Relaxed surfaces of Zr6Al2MnRu3O2 (R-3m)

Miller indices refer to the conventional cell with roughly a = 8.6 Å, c = 21.0 Å. A slab's termination, or an adsorbate's site, needn't be the most stable one. Unless it was free, the lattice is the bulk crystal's, which may come from another functional.

A (0001) slab (8 Al, 4 Mn, 8 O, 12 Ru and 24 Zr atoms, net moment 2.7 μB), relaxed in r2SCAN with the first 21 atoms held:
56
Lattice="8.5416 0 0 -4.2708 7.3972 0 0 0 27.3558" pbc="T T F"
O 0 0 11.445
Al 4.271 0 11.445
Al -2.135 3.699 11.445
Al 2.135 3.699 11.445
Mn 0 4.931 12.196
Zr 0 1.893 12.717
Zr -2.632 6.451 12.717
Zr 2.632 6.451 12.717
Ru 2.827 1.632 12.901
Ru 5.714 1.632 12.901
Ru 4.271 4.133 12.901
Zr -1.667 3.969 14.454
Zr 1.667 3.969 14.454
Zr 0 6.857 14.454
O 0 2.466 14.922
Al 4.271 2.466 14.922
O -2.135 6.164 14.922
O 2.135 6.164 14.922
Zr 1.667 0.963 15.389
Zr 6.874 0.963 15.389
Zr 4.271 5.472 15.389
Zr 0 1.85 7.743
Al 0 4.931 7.705
Zr -2.668 6.472 7.743
Zr 2.668 6.472 7.743
O 2.131 1.23 7.936
O 6.41 1.23 7.936
O 4.271 4.936 7.936
Zr 4.271 0.602 8.533
Zr 2.657 3.398 8.533
Zr 5.885 3.398 8.533
Ru 0 3.285 9.866
Ru -1.426 5.755 9.866
Ru 1.426 5.755 9.866
Zr 1.68 0.97 10.266
Zr 6.862 0.97 10.266
Zr 4.271 5.457 10.266
Mn 4.271 2.466 10.625
Ru 4.271 0.813 16.95
Ru 2.839 3.292 16.95
Ru 5.702 3.292 16.95
Zr 0 3.024 17.158
Zr -1.652 5.885 17.158
Zr 1.652 5.885 17.158
Mn 0 0 17.643
Al 2.135 1.233 18.39
Al 6.407 1.233 18.39
Al 4.271 4.932 18.39
O 0 4.931 18.464
Mn 4.271 2.466 19.138
Ru 0 1.838 19.627
Zr -1.675 3.964 19.64
Zr 1.675 3.964 19.64
Ru -2.679 6.478 19.627
Ru 2.679 6.478 19.627
Zr 0 6.866 19.64

A (0001) slab (8 Al, 4 Mn, 8 O, 12 Ru and 24 Zr atoms, net moment 2.6 μB), relaxed in r2SCAN with the first 25 atoms held:
56
Lattice="8.5416 0 0 -4.2708 7.3972 0 0 0 28.3877" pbc="T T F"
Al 0 0 11.728
O 4.271 0 11.728
O -2.135 3.699 11.728
O 2.135 3.699 11.728
Zr 0 3.006 12.196
Zr -1.667 5.894 12.196
Zr 1.667 5.894 12.196
Ru 1.444 0.833 13.749
Ru 7.098 0.833 13.749
Ru 4.271 5.73 13.749
Zr 4.271 0.573 13.933
Zr 2.632 3.412 13.933
Zr 5.91 3.412 13.933
Mn 0 4.931 14.454
Al 0 2.466 15.206
O 4.271 2.466 15.206
Al -2.135 6.164 15.206
Al 2.135 6.164 15.206
Mn 0 0 15.957
Zr 2.632 1.519 16.478
Zr 5.91 1.519 16.478
Zr 4.271 4.358 16.478
Ru -1.444 4.098 16.662
Ru 1.444 4.098 16.662
Ru 0 6.598 16.662
Mn 0 0 7.752
Al 2.191 1.265 8.476
Al 6.35 1.265 8.476
O 0 4.931 8.494
Al 4.271 4.867 8.476
Mn 4.271 2.466 9.132
Zr -1.587 4.015 9.466
Zr 1.587 4.015 9.466
Zr 0 6.764 9.466
Ru 0 1.682 9.774
Ru -2.814 6.556 9.774
Ru 2.814 6.556 9.774
Zr 2.626 1.516 11.313
Zr 5.916 1.516 11.313
Zr 4.271 4.365 11.313
Zr 0 1.91 18.169
Zr -2.617 6.442 18.169
Zr 2.617 6.442 18.169
O 2.128 1.229 18.698
O 6.413 1.229 18.698
Al 0 4.931 18.672
O 4.271 4.94 18.698
Zr 4.271 0.483 19.128
Zr 2.554 3.457 19.128
Zr 5.988 3.457 19.128
Ru 0 3.133 20.569
Ru -1.557 5.831 20.569
Ru 1.557 5.831 20.569
Zr 1.539 0.889 20.816
Zr 7.002 0.889 20.816
Zr 4.271 5.62 20.816

A (10-11) slab (8 Al, 4 Mn, 8 O, 12 Ru and 24 Zr atoms, net moment 0.5 μB), relaxed in r2SCAN with the first 21 atoms held:
56
Lattice="8.5255 0 0 -4.2466 7.3926 0 0 0 27.4149" pbc="T T F"
Al 0 2.467 11.482
Al 4.263 2.467 11.482
O -2.123 6.164 11.482
Al 2.139 6.164 11.482
Ru 6.393 1.234 12.378
Zr -2.142 4.248 12.743
Zr -0.472 7.134 12.743
Zr -3.756 7.109 12.759
Ru 2.132 2.032 12.943
Mn 0.814 4.464 12.895
Ru 3.579 4.531 12.943
Zr -0.49 2.178 14.501
Zr 4.751 2.185 14.472
Zr 2.146 6.733 14.501
O 0 0 14.968
O 4.263 0 14.968
O -2.123 3.696 14.968
Al 2.139 3.696 14.968
Zr 2.133 0.659 15.435
Zr 4.769 5.215 15.435
Zr -0.472 5.208 15.464
Zr -2.115 4.315 7.75
Zr -0.516 7.077 7.75
Al 6.405 1.227 7.753
Zr -3.669 7.058 7.764
O 0.033 4.915 7.936
O 2.15 1.245 7.963
O 4.27 4.908 7.963
Zr 0.568 2.767 8.53
Zr 2.163 5.522 8.53
Zr 3.79 2.741 8.552
Ru 4.961 0.407 9.906
Ru 6.397 2.888 9.906
Mn 7.726 0.463 9.958
Zr 2.124 0.709 10.305
Zr -0.467 5.205 10.276
Zr 4.722 5.197 10.305
Ru 2.128 3.703 10.58
Ru 0.709 2.858 16.989
Mn 3.454 2.935 17.034
Ru 2.154 5.355 16.989
Zr 4.756 0.278 17.235
Zr 8.042 0.28 17.211
Zr 6.407 3.131 17.235
Ru -2.117 6.16 17.542
Al 2.137 1.213 18.423
Al 0.004 4.932 18.425
Al 4.291 4.935 18.423
O 6.497 1.174 18.558
Ru 2.188 3.668 19.199
Zr -0.35 2.348 19.669
Ru -2.102 4.295 19.701
Zr 2.068 6.527 19.669
Ru -0.493 7.076 19.701
Zr 4.638 2.25 19.762
Mn -3.225 6.802 19.995

A (11-20) slab (12 Al, 6 Mn, 12 O, 18 Ru and 36 Zr atoms), relaxed in r2SCAN with the first 28 atoms held:
84
Lattice="8.5255 0 0 -0.0323 12.0682 0 0 0 26.3688" pbc="T T F"
Al 0 0 11.771
Al 4.263 0 11.771
Zr 2.142 2.182 11.771
Mn 7.712 2.446 11.771
Ru 4.947 2.528 11.771
Zr 6.379 5.226 11.771
O -0.016 6.034 11.771
O 4.247 6.034 11.771
Zr 2.114 6.842 11.771
Ru 3.546 9.54 11.771
Mn 0.781 9.622 11.771
Zr 6.351 9.886 11.771
Ru 6.393 0.489 13.214
Ru 2.1 11.579 13.214
Zr 0.472 4.538 13.438
Zr 3.756 4.526 13.41
Zr 4.737 7.542 13.41
Zr 8.021 7.531 13.438
O 2.123 3.017 13.906
Al 6.386 3.017 13.906
Al 2.107 9.051 13.906
O 6.37 9.051 13.906
Zr 0.49 1.508 14.403
Zr 3.775 1.497 14.374
Zr 4.719 10.572 14.374
Zr 8.003 10.56 14.403
Ru 6.379 5.545 14.598
Ru 2.114 6.523 14.598
Mn 5.186 3.588 7.42
Mn 3.307 8.48 7.421
Zr 6.393 0.682 7.623
Zr 2.031 3.923 7.565
Al -0.017 6.034 7.623
Al 4.247 6.034 7.64
Zr 6.463 8.146 7.566
Zr 2.1 11.387 7.623
O 0 0 7.653
O 4.262 0 7.658
Ru 7.982 3.56 7.748
Ru 0.512 8.508 7.748
Ru 6.371 5.57 8.916
Ru 2.121 6.498 8.915
Zr 0.476 1.525 9.105
Zr 8.017 10.544 9.106
Zr 3.776 1.499 9.155
Zr 4.718 10.569 9.154
O 2.153 3.037 9.623
O 6.34 9.032 9.623
Al 6.359 3.015 9.657
Al 2.135 9.053 9.657
Zr 0.448 4.505 10.151
Zr 3.752 4.524 10.155
Zr 4.741 7.544 10.156
Zr 8.045 7.563 10.151
Ru 6.388 0.496 10.29
Ru 2.106 11.572 10.29
O 0.001 -0.001 16.041
O 4.264 0.001 16.029
Zr 2.143 3.869 16.008
Al -0.016 6.034 15.967
Al 4.247 6.034 15.977
Zr 6.35 8.2 16.008
Zr 6.393 0.814 16.051
Ru 7.82 3.52 16.102
Mn 5.055 3.585 16.081
Ru 0.674 8.548 16.103
Mn 3.438 8.483 16.08
Zr 2.1 11.254 16.051
Ru 6.348 5.541 17.518
Ru 2.145 6.527 17.518
Zr 0.543 1.499 17.684
Zr 3.709 1.502 17.671
Zr 4.78 10.568 17.672
Zr 7.946 10.567 17.683
O 2.122 3.053 18.241
O 6.372 9.014 18.241
Al 6.387 2.972 18.258
Al 2.107 9.095 18.258
Zr 0.379 4.527 18.406
Zr 8.115 7.539 18.406
Zr 3.825 4.562 18.472
Zr 4.669 7.507 18.472
Ru 6.396 0.458 18.608
Ru 2.12 11.61 18.607

A (10-14) slab (12 Al, 6 Mn, 12 O, 18 Ru and 36 Zr atoms, net moment 1.1 μB), relaxed in r2SCAN with the first 34 atoms held:
84
Lattice="8.5416 0 0 0 12.0682 0 0 0 27.672" pbc="T T F"
Mn 4.271 9.597 11.647
Ru 0 8.538 11.763
Zr 1.639 1.484 11.959
Zr 6.903 1.484 11.959
Zr 2.604 4.513 11.969
Zr 5.938 4.513 11.969
Al 0 6.011 12.453
O 4.271 6.011 12.453
O 0 12.045 12.453
Al 4.271 12.045 12.453
Zr 2.604 7.509 12.938
Zr 5.938 7.509 12.938
Zr 1.639 10.539 12.948
Zr 6.903 10.539 12.948
Ru 0 3.485 13.144
Mn 4.271 2.425 13.26
Ru 2.827 0.472 14.585
Ru 5.714 0.472 14.585
Zr 0 0.791 14.584
Al 2.135 3 14.585
Al 6.406 3 14.585
Zr 4.271 5.209 14.586
Ru 1.444 5.528 14.585
Ru 7.098 5.528 14.585
Zr 0 8.199 14.568
O 2.135 9.034 14.585
O 6.406 9.034 14.585
Zr 4.271 9.869 14.602
Mn 0 3.575 15.909
Ru 4.271 2.515 16.025
Zr 2.632 7.529 16.222
Zr 5.91 7.529 16.222
Zr 1.667 10.559 16.232
Zr 6.874 10.559 16.232
Ru 4.271 2.586 7.785
Zr 2.563 7.527 7.913
Zr 5.979 7.527 7.913
Zr 1.818 10.522 7.914
Zr 6.724 10.522 7.914
O 0 0.037 8.114
Al 4.271 0.065 8.117
Al 0 5.794 8.124
O 4.271 6.066 8.086
Zr 2.743 4.517 8.734
Zr 5.798 4.517 8.734
Zr 1.632 1.423 8.751
Zr 6.91 1.423 8.751
Mn 0 8.47 8.912
Ru 4.271 9.516 8.876
Ru 1.417 6.499 10.232
Ru 7.125 6.499 10.232
Zr 4.271 2.176 10.339
O 2.102 3.008 10.296
O 6.44 3.008 10.296
Zr 0 11.178 10.328
Ru 2.832 11.581 10.257
Ru 5.71 11.581 10.257
Zr 0 3.83 10.393
Zr 4.271 6.866 10.371
Al 2.127 9.019 10.381
Al 6.414 9.019 10.381
Al 4.271 0.008 16.689
Al 0 5.997 16.685
O 4.271 6.046 16.747
O 0 12.064 16.712
Zr 1.656 1.493 17.211
Zr 6.886 1.493 17.211
Zr 2.612 4.554 17.261
Zr 5.929 4.554 17.261
Ru 4.271 9.525 17.433
Mn 0 8.476 17.514
Ru 1.504 6.593 18.627
Ru 7.037 6.593 18.627
Ru 2.723 11.559 18.648
Ru 5.819 11.559 18.648
Zr 4.271 2.226 18.718
O 2.117 3.029 18.679
O 6.424 3.029 18.679
Zr 0 3.728 18.75
Zr 4.271 6.942 18.813
Al 2.153 9.055 18.79
Al 6.389 9.055 18.79
Zr 0 11.287 18.828
Mn 4.271 10.186 20.137

A (01-12) slab (8 Al, 4 Mn, 8 O, 12 Ru and 24 Zr atoms, net moment 0.9 μB), relaxed in r2SCAN with the first 19 atoms held:
56
Lattice="8.5255 0 0 0 8.5416 0 0 0 26.5796" pbc="T T F"
Zr 2.114 4.271 11.325
Zr 4.737 2.632 12.025
Zr 8.021 2.604 12.014
Zr 4.737 5.91 12.025
Zr 8.021 5.938 12.014
Zr 6.389 0 12.699
Ru 0.668 0 13.046
Mn 3.433 0 12.963
Al 2.107 2.135 13.534
O 6.37 2.135 13.534
Al 2.107 6.406 13.534
O 6.37 6.406 13.534
Ru 3.546 4.271 14.023
Mn 0.781 4.271 14.105
Zr 6.351 4.271 14.369
Zr 8.003 1.639 15.043
Zr 8.003 6.903 15.043
Zr 4.719 1.667 15.055
Zr 4.719 6.874 15.055
Al 6.497 2.293 7.685
Al 6.497 6.249 7.685
O 2.168 2.016 7.755
O 2.168 6.525 7.755
Mn 5.244 0 8.093
Ru 7.783 0 8.163
Zr 1.993 0 8.313
Zr 0.551 2.561 8.994
Zr 3.71 2.574 8.968
Zr 0.551 5.98 8.994
Zr 3.71 5.967 8.968
Zr 6.397 4.271 9.852
Ru 6.397 1.447 10.088
Ru 6.397 7.095 10.088
Al 4.212 0 10.476
O 0.003 4.271 10.477
O 4.26 4.271 10.48
Al 0.023 0 10.556
Ru 2.125 1.45 11.009
Ru 2.125 7.091 11.009
Zr 2.128 0 15.82
Ru 2.08 2.808 16.116
Ru 2.08 5.733 16.116
Al 4.251 4.271 16.474
Al 8.446 4.271 16.527
O 0.001 0 16.591
O 4.227 0 16.584
Ru 6.357 2.75 17.118
Ru 6.357 5.791 17.118
Zr 6.364 0 17.224
Zr 0.452 1.742 17.993
Zr 0.452 6.8 17.993
Zr 3.852 1.806 18.057
Zr 3.852 6.735 18.057
Zr 2.146 4.271 18.64
Ru 4.68 4.271 18.932
Mn 7.426 4.271 19.019

A (21-31) slab (16 Al, 8 Mn, 16 O, 24 Ru and 48 Zr atoms, net moment 2.3 μB), relaxed in r2SCAN with the first 46 atoms held:
112
Lattice="8.5255 0 0 4.2143 18.5993 0 0 0 26.3628" pbc="T T F"
Zr 0.49 1.091 11.194
Zr 3.775 1.074 11.169
Zr 6.389 7.997 11.249
Mn 3.433 8.253 11.188
Ru 9.193 8.334 11.169
Zr 3.742 13.585 11.643
Zr 8.984 13.59 11.613
Al 4.247 5.873 11.75
Al 8.509 5.873 11.75
Al 6.354 15.173 11.75
O 10.616 15.173 11.75
Zr 8.965 16.76 11.856
Zr 12.249 16.755 11.886
Ru 7.825 3.412 12.33
Mn 5.06 3.492 12.311
Zr 2.104 3.749 12.251
Zr 4.719 10.672 12.33
Zr 8.003 10.655 12.305
Zr 6.393 0.786 12.95
Ru 2.114 6.68 13.042
Ru 6.361 12.871 13.003
O 0 0 13.135
O 4.263 0 13.135
Al 2.107 9.3 13.135
O 6.37 9.3 13.135
Ru 10.626 11.919 13.228
Ru 6.379 5.728 13.267
Zr 6.347 17.813 13.321
Zr 8.021 7.927 13.94
Ru 4.914 15.187 13.94
Zr 4.737 7.945 13.965
Zr 10.636 14.85 14.02
Mn 7.68 15.107 13.959
Zr 0.49 1.844 14.384
Zr 3.775 1.839 14.414
O 2.123 3.427 14.521
Al 6.386 3.427 14.521
Al 4.23 12.726 14.521
Al 8.493 12.726 14.521
Zr 8.998 5.014 14.627
Zr 3.756 5.01 14.657
Zr 6.351 10.603 15.022
Ru 3.546 10.266 15.101
Mn 9.307 10.346 15.082
Zr 8.965 17.526 15.101
Zr 12.249 17.508 15.077
Ru 6.357 11.652 7.818
O 10.65 14.086 7.824
Ru 10.647 10.746 8.001
Mn 7.61 1.355 8.395
Zr 3.622 12.795 8.437
Zr 9.02 12.926 8.452
Zr 2.171 1.061 8.568
Ru 4.697 1.444 8.659
O 6.382 8.29 8.92
Al 2.107 8.381 8.912
Zr 4.652 6.761 9.036
Zr 8.147 6.819 9.073
Zr 4.81 9.932 9.095
Zr 7.933 9.961 9.07
Al 4.175 17.616 9.104
Al 8.465 17.586 9.084
Zr 10.564 15.464 9.414
Mn 5.149 15.22 9.491
Zr 3.857 3.791 9.587
Zr 8.903 3.834 9.657
Ru 7.902 15.151 9.723
Ru 2.125 6.033 10.173
Zr 6.36 12.532 10.186
Ru 10.593 18.419 10.235
O 2.06 2.439 10.306
Al 6.38 2.427 10.427
Ru 6.37 5.081 10.407
O 4.23 11.752 10.382
O 8.495 11.754 10.373
Ru 6.312 17.483 10.419
Zr 10.619 10.952 10.566
Zr 2.112 7.643 15.731
Ru 6.411 1.133 15.816
Ru 6.374 13.533 15.827
O 8.51 6.842 15.887
O 4.232 6.858 15.908
Al 6.343 16.162 15.876
O 10.648 16.169 15.917
Ru 2.146 0.199 16.05
Zr 6.375 6.085 16.061
Ru 10.647 12.53 16.121
Mn 7.718 3.357 16.708
Ru 4.89 3.454 16.672
Zr 3.773 14.814 16.695
Zr 8.955 14.848 16.735
Zr 2.156 3.103 16.8
Zr 4.784 8.704 17.147
Zr 7.973 8.695 17.132
Al 8.531 0.942 17.17
Al 4.288 1.016 17.195
O 6.372 10.29 17.324
Zr 4.722 11.872 17.305
Zr 7.972 11.884 17.325
Al 10.659 10.271 17.473
Ru 7.963 17.133 17.636
Zr 3.739 5.795 17.829
Zr 10.512 17.477 17.751
Zr 8.955 5.79 17.856
Mn 5.141 17.191 17.922
Ru 2.038 7.746 18.327
Zr 6.368 14.362 18.378
Al 6.253 4.45 18.538
Ru 6.402 6.919 18.505
Zr 10.64 13.131 18.595
O 4.273 13.574 18.556
O 8.499 13.557 18.563

A (01-15) slab (12 Al, 6 Mn, 12 O, 18 Ru and 36 Zr atoms, net moment 2.3 μB), relaxed in r2SCAN with the first 30 atoms held:
84
Lattice="8.5416 0 0 4.2708 14.1549 0 0 0 26.9585" pbc="T T F"
Zr 1.639 2.737 11.378
Zr 6.903 2.737 11.378
Ru 4.271 6.853 12.19
Zr 8.542 9.989 12.204
Zr 5.938 11.758 12.28
Zr 11.145 11.758 12.28
Ru 2.827 0.401 12.485
Ru 5.714 0.401 12.485
Zr 8.542 0.265 12.773
Al 4.271 2.538 12.951
O 8.542 2.538 12.951
O 6.406 9.616 12.951
O 10.677 9.616 12.951
Zr 8.542 4.812 13.13
Ru 2.827 4.676 13.418
Ru 5.714 4.676 13.418
Zr 6.874 7.474 13.623
Zr 10.209 7.474 13.623
Zr 4.271 9.242 13.699
Ru 8.542 12.378 13.713
Zr 1.639 2.339 14.525
Zr 6.903 2.339 14.525
Mn 4.271 12.029 14.72
Mn 4.271 0.76 14.817
Al 4.271 6.394 14.769
O 8.542 6.394 14.769
Al 6.406 13.472 14.769
Al 10.677 13.472 14.769
Zr 6.903 10.449 15.013
Zr 10.181 10.449 15.013
O 4.271 5.088 7.836
Zr 2.635 4.158 8.737
Zr 5.907 4.158 8.737
Zr 8.542 2.276 8.804
Zr 4.271 6.792 9.103
Ru 7.186 6.804 9.127
Ru 9.898 6.804 9.127
Al 8.542 9.074 9.228
O 2.153 1.876 9.278
O 6.389 1.876 9.278
O 4.271 8.977 9.397
Zr 4.271 11.091 9.59
Ru 8.542 4.594 9.977
Ru 7.057 11.117 9.962
Ru 10.027 11.117 9.962
Zr 4.271 1.667 10.116
Zr 5.921 13.962 10.063
Zr 11.162 13.962 10.063
Zr 5.96 8.751 10.804
Zr 11.124 8.751 10.804
Mn 4.271 4.26 11.063
O 4.271 12.85 11.094
Al 8.542 12.887 11.055
Al 2.187 5.745 11.172
Al 6.354 5.745 11.172
Mn 8.542 7.196 11.208
Ru 8.542 0.469 15.82
Zr 4.271 3.481 15.791
Zr 1.662 5.316 15.898
Zr 6.88 5.316 15.898
Ru 2.844 8.147 16.094
Ru 5.697 8.147 16.094
Zr 8.542 8.024 16.424
O 2.163 3.156 16.599
O 6.379 3.156 16.599
Al 4.271 10.315 16.584
O 8.542 10.292 16.613
Zr 8.542 12.535 16.655
Ru 5.772 12.421 17.021
Ru 11.311 12.421 17.021
Zr 2.595 0.92 17.219
Zr 5.947 0.92 17.219
Zr 8.542 2.843 17.228
Ru 4.271 5.878 17.431
Zr 6.89 10.108 18.171
Zr 10.193 10.108 18.171
Al 6.478 7.058 18.329
Al 10.605 7.058 18.329
Al 4.271 14.067 18.322
Mn 8.542 5.472 18.374
Mn 4.271 8.423 18.37
Zr 2.721 4.087 18.535
Zr 5.82 4.087 18.535
Ru 8.542 8.351 19.095

A (10-17) slab (16 Al, 8 Mn, 16 O, 24 Ru and 48 Zr atoms, net moment 1.2 μB), relaxed in r2SCAN with the first 46 atoms held:
112
Lattice="8.5416 0 0 -4.2708 18.6086 0 0 0 25.927" pbc="T T F"
Zr 2.632 5.508 11.091
Zr 5.91 5.508 11.091
Zr 0 12.443 11.142
Ru -2.827 12.753 11.068
Ru 2.827 12.753 11.068
Zr -2.604 18.027 11.519
Zr 2.604 18.027 11.519
O 0 0.988 11.647
Al 4.271 0.988 11.647
Al -2.135 10.292 11.647
Al 2.135 10.292 11.647
Zr 1.667 2.557 11.775
Zr 6.874 2.557 11.775
Ru -1.444 7.831 12.226
Ru 1.444 7.831 12.226
Zr 4.271 8.141 12.152
Zr -1.639 15.076 12.203
Zr 1.639 15.076 12.203
Mn 4.271 11.155 12.804
Zr 0 5.235 12.854
Ru 0 17.295 12.898
O 2.135 4.418 13.029
O 6.406 4.418 13.029
O 0 13.722 13.029
Al 4.271 13.722 13.029
Zr 4.271 3.601 13.204
Ru 0 10.15 13.16
Mn 4.271 16.29 13.254
Ru 2.827 1.005 13.832
Ru 5.714 1.005 13.832
Zr 0 0.695 13.906
Zr -1.639 12.369 13.855
Zr 1.639 12.369 13.855
Zr 2.604 6.28 14.283
Zr 5.938 6.28 14.283
Al 0 7.849 14.411
O 4.271 7.849 14.411
Al -2.135 17.153 14.411
Al 2.135 17.153 14.411
Zr 2.604 9.418 14.539
Zr 5.938 9.418 14.539
Zr 0 15.002 14.916
Zr 1.639 3.328 14.967
Zr 6.903 3.328 14.967
Ru -2.827 14.692 14.99
Ru 2.827 14.692 14.99
O -1.823 9.293 7.738
O 1.823 9.293 7.738
Al 0 18.282 7.698
O 4.271 18.487 7.721
Mn 4.271 2.352 7.844
Zr 0 8.37 7.772
Ru 4.271 15.107 7.914
Zr 4.271 5.445 8.413
Zr -2.722 17.314 8.363
Zr 2.722 17.314 8.363
Ru 1.542 5.869 8.555
Ru 6.999 5.869 8.555
Zr -1.711 11.057 8.819
Zr 1.711 11.057 8.819
O 0 12.724 8.837
Al 4.271 12.714 8.843
Al 2.12 3.394 8.951
Al 6.422 3.394 8.951
Zr -1.678 14.217 9.124
Zr 1.678 14.217 9.124
Zr 0 1.266 9.318
Zr 2.648 8.183 9.366
Zr 5.894 8.183 9.366
Ru 2.831 0.883 9.479
Ru 5.711 0.883 9.479
Mn 0 4.294 10.059
O 4.271 6.835 10.223
Ru 4.271 10.443 10.179
O -2.105 16.152 10.235
O 2.105 16.152 10.235
Zr 0 16.95 10.218
Al 0 6.882 10.306
Ru 4.271 3.252 10.377
Mn 0 9.445 10.512
Zr 4.271 15.357 10.457
Zr 4.271 12.029 15.563
Al 4.271 2.012 15.692
Mn 0 18.004 15.741
Ru 0 5.529 15.755
O -2.141 11.261 15.788
O 2.141 11.261 15.788
O 0 1.978 15.871
Mn 4.271 4.546 16.039
Zr 0 10.426 15.964
Ru 4.271 16.941 15.987
Zr 1.701 0.633 16.519
Zr 6.841 0.633 16.519
Ru -1.509 7.951 16.555
Ru 1.509 7.951 16.555
Zr 4.271 7.618 16.677
Zr -1.619 13.122 16.973
Zr 1.619 13.122 16.973
Zr -1.855 16.221 17.139
Zr 1.855 16.221 17.139
Al 2.146 5.465 17.152
Al 6.396 5.465 17.152
Al 4.271 14.513 17.247
O 0 14.612 17.242
Ru 2.707 2.935 17.572
Ru 5.835 2.935 17.572
Zr 0 3.358 17.634
Zr 2.688 10.118 17.663
Zr 5.854 10.118 17.663
Mn 0 6.768 18.244
Ru 4.271 12.041 18.199
Zr 4.271 0.972 18.288
